Relaxed structures: TiAl(101) on ZrO2(−111) (baddeleyite structure)

The metal film is strained to fit the substrate, and the learned potential PET-MAD placed it. DFT then relaxed the substrate's upper half and the film's two nearest planes, with the rest of the film rigid.

The substrate's slab alone (72 O and 36 Zr atoms), relaxed in r2SCAN+rVV10:
108
Lattice="3.2547 6.5657 0 -17.0091 6.5657 0 0 0 28.4135" pbc="T T F"
O -15.281 8.137 5.5
O -8.527 8.137 5.5
O -1.772 8.138 5.5
O -2.052 2.448 5.938
O -12.307 9.013 5.938
O -5.552 9.013 5.938
O -10.285 5.801 6.017
O -3.531 5.801 6.017
O -13.785 12.367 6.017
Zr -0.043 1.498 6.373
O -6.641 3.634 6.358
O 0.113 3.634 6.358
Zr -10.298 8.064 6.373
Zr -3.543 8.064 6.373
O -10.141 10.199 6.358
Zr -8.654 4.407 6.643
Zr -1.899 4.407 6.643
Zr -12.154 10.973 6.643
O -14.039 6 6.698
O -7.284 6 6.698
O -0.529 6 6.698
Zr -3.656 1.501 6.938
Zr -12.073 5.115 6.913
Zr -5.319 5.115 6.913
Zr 1.436 5.115 6.913
Zr -13.91 8.067 6.938
Zr -7.156 8.067 6.938
O -3.859 3.671 7.44
O -14.113 10.236 7.44
O -7.359 10.236 7.44
O -11.909 7.091 7.634
O -5.155 7.091 7.634
O 1.6 7.091 7.634
O -15.879 8.015 7.989
O -9.124 8.015 7.989
O -2.369 8.016 7.989
O -8.408 4.09 8.623
O -1.653 4.09 8.623
O -11.908 10.656 8.623
O -12.359 4.805 9.001
O -5.605 4.805 9.001
O 1.15 4.805 9.001
O -3.384 1.708 9.226
O -13.639 8.273 9.226
O -6.884 8.273 9.226
Zr -3.63 3.917 9.546
Zr -13.884 10.483 9.546
Zr -7.13 10.483 9.546
O -10.166 5.962 9.634
O -3.412 5.962 9.634
O -13.666 12.528 9.634
Zr -12.134 6.855 9.808
Zr -5.38 6.855 9.808
Zr 1.375 6.855 9.808
Zr -15.62 7.52 9.969
Zr -8.865 7.52 9.969
Zr -2.111 7.52 9.969
O -0.581 1.872 10.137
O -10.835 8.438 10.137
O -4.08 8.438 10.137
Zr -7.132 3.922 10.245
Zr -0.378 3.922 10.245
Zr -10.632 10.488 10.245
O -14.091 6.104 10.552
O -7.337 6.104 10.552
O -0.582 6.104 10.552
O -5.141 3.013 10.78
O -15.396 9.578 10.78
O -8.641 9.578 10.78
O -9.097 3.739 11.163
O -2.342 3.739 11.163
O -12.597 10.305 11.163
O -11.868 6.373 11.793
O -5.114 6.373 11.793
O 1.641 6.373 11.793
O -15.835 7.287 12.139
O -9.08 7.287 12.139
O -2.325 7.287 12.139
O -6.887 4.152 12.352
O -0.132 4.152 12.352
O -10.386 10.717 12.352
Zr -5.42 2.703 12.861
Zr 1.335 2.703 12.861
Zr -13.833 6.318 12.851
Zr -7.079 6.318 12.851
Zr -0.324 6.318 12.851
Zr -8.92 9.269 12.861
O -3.456 1.82 13.087
Zr -8.842 3.414 13.143
Zr -2.088 3.414 13.143
O -13.711 8.385 13.087
O -6.956 8.385 13.087
Zr -12.342 9.98 13.143
O -4.1 4.186 13.422
Zr -10.692 6.323 13.407
Zr -3.937 6.323 13.407
Zr 2.817 6.323 13.407
O -14.355 10.751 13.422
O -7.6 10.751 13.422
O -0.452 2.013 13.759
O -10.706 8.579 13.759
O -3.951 8.579 13.759
O -8.689 5.374 13.851
O -1.935 5.374 13.851
O -12.189 11.94 13.851
O -12.464 6.25 14.286
O -5.71 6.25 14.286
O 1.045 6.25 14.286

The strained film alone (40 Al and 40 Ti atoms), relaxed in r2SCAN+rVV10:
80
Lattice="3.2547 6.5657 0 -17.0091 6.5657 0 0 0 28.4135" pbc="T T F"
Al -3.067 2.424 16.446
Al -8.495 3.737 16.446
Al 1.637 3.737 16.446
Al -3.791 5.05 16.446
Al -9.219 6.363 16.446
Al 0.912 6.363 16.446
Al -14.648 7.677 16.446
Al -4.516 7.677 16.446
Al -9.944 8.99 16.446
Al -10.668 11.616 16.446
Ti -0.364 1.764 16.59
Ti -5.792 3.077 16.59
Ti -11.22 4.39 16.59
Ti -1.088 4.39 16.59
Ti -6.516 5.703 16.59
Ti -11.944 7.016 16.59
Ti -1.813 7.016 16.59
Ti -7.241 8.33 16.59
Ti -12.669 9.643 16.59
Ti -13.393 12.269 16.59
Al -1.568 2.845 18.849
Al -6.996 4.159 18.849
Al -12.424 5.472 18.849
Al -2.292 5.472 18.849
Al -7.72 6.785 18.849
Al 2.412 6.785 18.849
Al -13.148 8.098 18.849
Al -3.016 8.098 18.849
Al -8.445 9.411 18.849
Al -13.873 10.724 18.849
Ti -4.278 3.503 18.87
Ti -9.706 4.816 18.87
Ti 0.426 4.816 18.87
Ti -15.134 6.129 18.87
Ti -5.003 6.129 18.87
Ti -10.431 7.442 18.87
Ti -0.299 7.442 18.87
Ti -15.859 8.755 18.87
Ti -5.727 8.755 18.87
Ti -11.155 10.068 18.87
Ti -2.015 1.31 21.184
Al -4.729 1.966 21.184
Al -0.026 3.279 21.184
Ti -2.74 3.936 21.184
Al -5.454 4.593 21.184
Ti -8.168 5.249 21.184
Ti 1.964 5.249 21.184
Al -10.882 5.906 21.184
Al -0.75 5.906 21.184
Ti -13.596 6.562 21.184
Ti -3.464 6.562 21.184
Al -16.31 7.219 21.184
Al -6.178 7.219 21.184
Ti -8.892 7.876 21.184
Al -11.606 8.532 21.184
Ti -14.32 9.189 21.184
Ti -4.189 9.189 21.184
Al -6.903 9.845 21.184
Ti -9.617 10.502 21.184
Al -12.331 11.158 21.184
Ti -0.493 1.735 23.491
Al -3.207 2.391 23.491
Ti -5.921 3.048 23.491
Al -8.635 3.704 23.491
Al 1.497 3.704 23.491
Ti -1.217 4.361 23.491
Al -3.931 5.018 23.491
Ti -6.646 5.674 23.491
Al -9.36 6.331 23.491
Al 0.772 6.331 23.491
Ti -12.074 6.987 23.491
Ti -1.942 6.987 23.491
Al -14.788 7.644 23.491
Al -4.656 7.644 23.491
Ti -7.37 8.3 23.491
Al -10.084 8.957 23.491
Ti -12.798 9.614 23.491
Ti -8.095 10.927 23.491
Al -10.809 11.583 23.491
Ti -13.523 12.24 23.491
